Relaxed crystal structures

ScVB4 (P6/mmm), relaxed in r2SCAN:
{"group": "P6/mmm", "cell": {"a": 3.03, "c": 6.617}, "sites": [["Sc", "1a", 0, 0, 0], ["V", "1b", 0, 0, 0.5], ["B", "4h", "1/3", "2/3", 0.2698]]}

ScCrB4 (P6/mmm), relaxed in r2SCAN:
{"group": "P6/mmm", "cell": {"a": 3.047, "c": 6.562}, "sites": [["Sc", "1a", 0, 0, 0], ["Cr", "1b", 0, 0, 0.5], ["B", "4h", "1/3", "2/3", 0.271]]}

ScVB4 (Immm), relaxed in r2SCAN:
{"group": "Immm", "cell": {"a": 3.045, "b": 5.267, "c": 6.559}, "sites": [["Sc", "2a", 0, 0, 0], ["V", "2c", 0.5, 0.5, 0], ["B", "8l", 0, 0.3352, 0.2485]]}

ScVB4 (P6/mmm), relaxed in r2SCAN:
{"group": "P6/mmm", "cell": {"a": 3.049, "c": 13.111}, "sites": [["Sc", "2e", 0, 0, 0.1364], ["V", "2e", 0, 0, 0.3887], ["B", "2c", "1/3", "2/3", 0], ["B", "4h", "1/3", "2/3", 0.2706], ["B", "2d", "1/3", "2/3", 0.5]]}
